Relaxed structures from a DFT study of atomic C adsorbed on Rh(111) precovered with 5.0 CH3C per nm²

They can include metastable forms and reference structures, such as a clean host or a free molecule. Learned potentials proposed many of the starting structures, and made any amorphous part.

A slab (C11H15Rh64), relaxed in rev-vdW-DF2 with the first 32 atoms held:
90
Lattice="10.7803 0 0 -5.3901 9.336 0 0 0 22.5" pbc="T T F"
Rh 0 1.556 6
Rh 2.695 1.556 6
Rh 5.39 1.556 6
Rh 8.085 1.556 6
Rh -1.347 3.89 6
Rh 1.347 3.89 6
Rh 4.043 3.89 6
Rh 6.738 3.89 6
Rh -2.695 6.224 6
Rh 0 6.224 6
Rh 2.695 6.224 6
Rh 5.39 6.224 6
Rh -4.043 8.558 6
Rh -1.348 8.558 6
Rh 1.348 8.558 6
Rh 4.043 8.558 6
Rh 1.347 0.778 8.2
Rh 4.043 0.778 8.2
Rh 6.738 0.778 8.2
Rh 9.433 0.778 8.2
Rh 0 3.112 8.2
Rh 2.695 3.112 8.2
Rh 5.39 3.112 8.2
Rh 8.085 3.112 8.2
Rh -1.347 5.446 8.2
Rh 1.347 5.446 8.2
Rh 4.043 5.446 8.2
Rh 6.738 5.446 8.2
Rh -2.695 7.78 8.2
Rh 0 7.78 8.2
Rh 2.695 7.78 8.2
Rh 5.39 7.78 8.2
Rh 1.35 7 10.348
Rh 2.685 9.323 10.349
Rh 0.002 0 10.368
Rh 2.7 0.009 10.361
Rh -1.348 2.339 10.374
Rh 1.339 2.339 10.351
Rh 4.051 2.334 10.381
Rh 6.745 2.336 10.378
Rh 0.018 4.66 10.374
Rh 2.701 4.669 10.366
Rh 5.374 4.661 10.353
Rh 8.084 4.663 10.375
Rh -1.341 6.991 10.351
Rh 4.034 7.005 10.386
Rh 6.735 6.997 10.372
Rh -0.002 9.335 10.37
Rh -2.656 6.275 12.539
Rh 5.34 1.528 12.649
Rh 8.076 1.57 12.637
Rh 1.354 3.88 12.595
Rh 4.074 3.939 12.61
Rh -0.085 6.189 12.603
Rh 2.687 6.202 12.602
Rh -4.076 8.506 12.647
Rh -1.424 8.578 12.616
Rh 1.369 8.639 12.601
Rh 4.065 8.604 12.618
Rh 0.008 1.57 12.652
Rh 2.695 1.562 12.709
Rh -1.404 3.908 12.653
Rh 6.736 3.891 12.73
Rh 5.392 6.246 12.722
C 1.31 7.024 13.589
C 4.05 0.719 13.924
C 1.303 2.393 13.889
C 8.111 3.071 13.937
C 5.336 4.66 13.943
C 5.345 7.866 13.93
C 4.147 0.581 15.403
C 1.271 2.543 15.371
C 8.194 2.971 15.42
C 5.181 4.596 15.421
C 5.303 8.005 15.411
H 5.059 0.022 15.671
H 9.058 2.353 15.714
H 0.401 3.145 15.681
H 2.18 3.06 15.722
H 4.238 5.077 15.729
H 5.284 9.071 15.692
H 3.276 0.033 15.801
H 7.287 2.495 15.828
H 5.167 3.549 15.764
H 4.394 7.532 15.82
H 1.22 1.561 15.872
H 4.185 1.569 15.894
H 8.306 3.969 15.879
H 6.016 5.108 15.93
H 6.186 7.535 15.879

A slab (C11H15Rh64), relaxed in rev-vdW-DF2 with the first 32 atoms held:
90
Lattice="10.7803 0 0 -5.3901 9.336 0 0 0 22.5" pbc="T T F"
Rh 0 1.556 6
Rh 2.695 1.556 6
Rh 5.39 1.556 6
Rh 8.085 1.556 6
Rh -1.347 3.89 6
Rh 1.347 3.89 6
Rh 4.043 3.89 6
Rh 6.738 3.89 6
Rh -2.695 6.224 6
Rh 0 6.224 6
Rh 2.695 6.224 6
Rh 5.39 6.224 6
Rh -4.043 8.558 6
Rh -1.348 8.558 6
Rh 1.348 8.558 6
Rh 4.043 8.558 6
Rh 1.347 0.778 8.2
Rh 4.043 0.778 8.2
Rh 6.738 0.778 8.2
Rh 9.433 0.778 8.2
Rh 0 3.112 8.2
Rh 2.695 3.112 8.2
Rh 5.39 3.112 8.2
Rh 8.085 3.112 8.2
Rh -1.347 5.446 8.2
Rh 1.347 5.446 8.2
Rh 4.043 5.446 8.2
Rh 6.738 5.446 8.2
Rh -2.695 7.78 8.2
Rh 0 7.78 8.2
Rh 2.695 7.78 8.2
Rh 5.39 7.78 8.2
Rh -1.359 6.999 10.349
Rh 0.004 -0.001 10.38
Rh 2.685 0.001 10.366
Rh 5.397 0.002 10.353
Rh -1.347 2.338 10.381
Rh 1.339 2.333 10.35
Rh 4.045 2.33 10.364
Rh 6.736 2.333 10.393
Rh -0.008 4.664 10.366
Rh 2.696 4.667 10.363
Rh 5.379 4.665 10.36
Rh 8.084 4.666 10.377
Rh 1.356 7.003 10.352
Rh 4.042 7 10.394
Rh 6.736 7.003 10.378
Rh 2.688 9.334 10.359
Rh 5.334 1.523 12.531
Rh 2.63 6.209 12.53
Rh -0.02 1.546 12.609
Rh 2.75 1.524 12.604
Rh -1.406 3.879 12.623
Rh 4.069 3.91 12.599
Rh 1.344 3.968 12.608
Rh -2.662 6.247 12.638
Rh 0.02 6.233 12.604
Rh -4.086 8.519 12.622
Rh -1.334 8.585 12.607
Rh 1.362 8.572 12.602
Rh 8.067 1.567 12.736
Rh 6.737 3.895 12.744
Rh 5.387 6.233 12.739
Rh 4.035 8.549 12.745
C 1.351 2.347 13.6
C -1.311 7.032 13.839
C 5.305 4.63 13.948
C 2.605 9.295 13.944
C 8.137 3.152 13.975
C 5.443 7.818 13.976
C -1.242 7.075 15.329
C 5.11 4.52 15.418
C 2.416 9.188 15.416
C 8.302 3.23 15.45
C 5.598 7.923 15.45
H 6.863 0.34 15.719
H 5.057 3.46 15.72
H 4.166 5.006 15.717
H -2.102 7.625 15.746
H -0.321 7.589 15.653
H 2.367 8.128 15.72
H -1.511 2.792 15.752
H 8.28 4.28 15.787
H -1.229 6.057 15.751
H 6.495 7.376 15.785
H -5.073 8.98 15.75
H 8.635 0.33 15.964
H 7.495 2.69 15.973
H 5.938 4.998 15.97
H 4.726 7.499 15.976

A slab (C11H15Rh64), relaxed in rev-vdW-DF2 with the first 32 atoms held:
90
Lattice="10.7803 0 0 -5.3901 9.336 0 0 0 22.5" pbc="T T F"
Rh 0 1.556 6
Rh 2.695 1.556 6
Rh 5.39 1.556 6
Rh 8.085 1.556 6
Rh -1.347 3.89 6
Rh 1.347 3.89 6
Rh 4.043 3.89 6
Rh 6.738 3.89 6
Rh -2.695 6.224 6
Rh 0 6.224 6
Rh 2.695 6.224 6
Rh 5.39 6.224 6
Rh -4.043 8.558 6
Rh -1.348 8.558 6
Rh 1.348 8.558 6
Rh 4.043 8.558 6
Rh 1.347 0.778 8.2
Rh 4.043 0.778 8.2
Rh 6.738 0.778 8.2
Rh 9.433 0.778 8.2
Rh 0 3.112 8.2
Rh 2.695 3.112 8.2
Rh 5.39 3.112 8.2
Rh 8.085 3.112 8.2
Rh -1.347 5.446 8.2
Rh 1.347 5.446 8.2
Rh 4.043 5.446 8.2
Rh 6.738 5.446 8.2
Rh -2.695 7.78 8.2
Rh 0 7.78 8.2
Rh 2.695 7.78 8.2
Rh 5.39 7.78 8.2
Rh -4.038 6.996 10.342
Rh 0 0.011 10.35
Rh 2.687 0.011 10.375
Rh 5.376 0.008 10.356
Rh -1.346 2.335 10.386
Rh 1.335 2.336 10.367
Rh 4.046 2.333 10.374
Rh 6.751 2.341 10.36
Rh -2.692 4.671 10.399
Rh 0.006 4.665 10.357
Rh 2.69 4.668 10.368
Rh 5.378 4.672 10.351
Rh -1.354 6.984 10.353
Rh 1.355 6.995 10.37
Rh 4.044 7.002 10.386
Rh 2.695 9.331 10.364
Rh -2.707 6.338 12.52
Rh 0.031 1.524 12.61
Rh 5.37 1.511 12.628
Rh 8.024 1.602 12.633
Rh 1.41 3.857 12.607
Rh 4.034 3.92 12.623
Rh 5.436 6.204 12.625
Rh -0.02 6.314 12.601
Rh 2.715 6.277 12.636
Rh -4.072 8.529 12.627
Rh -1.362 8.573 12.642
Rh 1.383 8.588 12.63
Rh 2.724 1.575 12.651
Rh -1.396 3.878 12.718
Rh 6.718 3.893 12.72
Rh 4.026 8.572 12.712
C 0.069 4.741 13.611
C 0.051 0.024 13.892
C 4.048 0.772 13.9
C 5.311 4.713 13.904
C 2.638 7.775 13.923
C 8.032 3.057 13.955
C 0.162 0.076 15.377
C 4.083 0.763 15.39
C 8.115 2.983 15.438
C 5.192 4.785 15.387
C 2.482 7.735 15.403
H 0.995 0.733 15.678
H 9.06 2.507 15.745
H 4.226 5.233 15.672
H 1.609 7.119 15.677
H 3.297 0.103 15.793
H 5.056 0.391 15.751
H 10.014 0.468 15.826
H 3.922 1.779 15.791
H 7.275 2.396 15.85
H 5.245 3.778 15.834
H 6.006 5.395 15.817
H 5.733 8.404 15.79
H 2.332 8.752 15.806
H 8.088 3.993 15.88
H 3.377 7.307 15.886

A slab (C11H15Rh64), relaxed in rev-vdW-DF2 with the first 32 atoms held:
90
Lattice="10.7803 0 0 -5.3901 9.336 0 0 0 22.5" pbc="T T F"
Rh 0 1.556 6
Rh 2.695 1.556 6
Rh 5.39 1.556 6
Rh 8.085 1.556 6
Rh -1.347 3.89 6
Rh 1.347 3.89 6
Rh 4.043 3.89 6
Rh 6.738 3.89 6
Rh -2.695 6.224 6
Rh 0 6.224 6
Rh 2.695 6.224 6
Rh 5.39 6.224 6
Rh -4.043 8.558 6
Rh -1.348 8.558 6
Rh 1.348 8.558 6
Rh 4.043 8.558 6
Rh 1.347 0.778 8.2
Rh 4.043 0.778 8.2
Rh 6.738 0.778 8.2
Rh 9.433 0.778 8.2
Rh 0 3.112 8.2
Rh 2.695 3.112 8.2
Rh 5.39 3.112 8.2
Rh 8.085 3.112 8.2
Rh -1.347 5.446 8.2
Rh 1.347 5.446 8.2
Rh 4.043 5.446 8.2
Rh 6.738 5.446 8.2
Rh -2.695 7.78 8.2
Rh 0 7.78 8.2
Rh 2.695 7.78 8.2
Rh 5.39 7.78 8.2
Rh 1.333 2.348 10.342
Rh 5.396 4.658 10.348
Rh 1.346 7.007 10.346
Rh 2.704 0.006 10.352
Rh 10.774 0.002 10.374
Rh 4.05 2.333 10.38
Rh 6.742 2.344 10.358
Rh 9.424 2.328 10.354
Rh 0.003 4.665 10.403
Rh 2.687 4.678 10.358
Rh 8.081 4.669 10.377
Rh -1.347 6.987 10.367
Rh 4.035 7.006 10.386
Rh 6.727 7.005 10.364
Rh -0.001 9.329 10.378
Rh 2.697 9.335 10.37
Rh 1.426 3.816 12.527
Rh 0.009 1.578 12.631
Rh 2.669 1.55 12.645
Rh 8.059 1.56 12.612
Rh 4.018 3.912 12.636
Rh 6.691 3.877 12.605
Rh -2.65 6.228 12.64
Rh 2.689 6.185 12.602
Rh -4.053 8.518 12.634
Rh 4.081 8.543 12.643
Rh -1.411 8.599 12.615
Rh 1.368 8.625 12.614
Rh 5.371 1.535 12.65
Rh -1.359 3.887 12.713
Rh -0.039 6.196 12.714
Rh 5.403 6.227 12.702
C 1.414 7.066 13.653
C 4.006 0.769 13.892
C 9.414 2.26 13.883
C 5.377 4.601 13.888
C 5.4 7.824 13.925
C -1.418 5.449 13.957
C 3.993 0.707 15.381
C 9.361 2.139 15.368
C 5.367 4.477 15.372
C -1.434 5.576 15.439
C 5.432 7.924 15.409
H 3.131 0.113 15.732
H 9.255 1.084 15.665
H 5.444 3.418 15.669
H -1.467 6.639 15.731
H 5.57 8.973 15.722
H 4.919 0.238 15.755
H 3.908 1.717 15.816
H -0.502 2.547 15.829
H 8.493 2.691 15.768
H 4.437 4.896 15.793
H 6.219 5.02 15.816
H 6.27 7.336 15.82
H 4.493 7.547 15.849
H -2.312 5.065 15.869
H -0.525 5.128 15.877
